Relaxed crystal structures

Ti2TcIn (P4/mmm), relaxed in r2SCAN:
{"group": "P4/mmm", "cell": {"a": 3.201, "c": 6.561}, "sites": [["Ti", "2g", 0, 0, 0.2153], ["Tc", "1c", 0.5, 0.5, 0], ["In", "1d", 0.5, 0.5, 0.5]]}

Ti3Mo2Si3 (Amm2), no spin, relaxed in r2SCAN:
{"group": "Amm2", "cell": {"a": 5.029, "b": 12.64, "c": 7.42}, "sites": [["Ti", "4d", 0, 0.115, 0], ["Ti", "8f", 0.2504, 0.1665, 0.3868], ["Mo", "2a", 0, 0, 0.634], ["Mo", "2b", 0.5, 0, 0.1534], ["Mo", "4e", 0.5, 0.1317, 0.7565], ["Si", "2a", 0, 0, 0.2833], ["Si", "2b", 0.5, 0, 0.5009], ["Si", "4d", 0, 0.1989, 0.6861], ["Si", "4e", 0.5, 0.1936, 0.08]]}
